Relaxed surfaces of MgAlH5 (C2221)

Miller indices refer to the conventional cell with roughly a = 4.5 Å, b = 13.0 Å, c = 4.3 Å. A slab's termination, or an adsorbate's site, needn't be the most stable one. Unless it was free, the lattice is the bulk crystal's, which may come from another functional.

A (010) slab (6 Al, 30 H and 6 Mg atoms), relaxed in r2SCAN with the first 20 atoms held:
42
Lattice="4.2465 0 0 0 4.5221 0 0 0 32.3294" pbc="T T F"
Mg 1.062 2.261 12.015
H 4.122 0.701 12.211
H 2.248 3.821 12.211
H 1.999 1.56 13.639
H 0.124 2.962 13.639
Mg 3.185 0 13.835
H 0.113 0.887 14.947
H 2.01 3.635 14.947
Al 1.062 2.261 14.976
H 2.123 1.55 16.165
H 0 2.972 16.165
H 4.133 0.887 17.382
Al 3.185 2.261 17.353
H 2.236 3.635 17.382
Mg 1.062 0 18.494
H 2.248 1.56 18.69
H 4.122 2.962 18.69
H 0.124 0.701 20.119
H 1.999 3.821 20.119
Mg 3.185 2.261 20.315
H 0.029 0.812 7.201
H 2.094 3.71 7.201
Mg 3.185 2.261 7.85
Al 1.062 0 8.366
H 1.873 1.391 8.584
H 0.25 3.131 8.584
H 4.216 0.702 9.647
H 2.154 3.82 9.647
Al 3.185 0 10.869
H 2.233 1.372 10.907
H 4.137 3.15 10.907
H 2.014 1.372 21.423
H 0.11 3.15 21.423
Al 1.062 0 21.461
H 0.031 0.702 22.683
H 2.093 3.82 22.683
H 2.373 1.391 23.746
H 3.997 3.131 23.746
Al 3.185 0 23.963
Mg 1.062 2.261 24.479
H 4.218 0.812 25.128
H 2.152 3.71 25.128
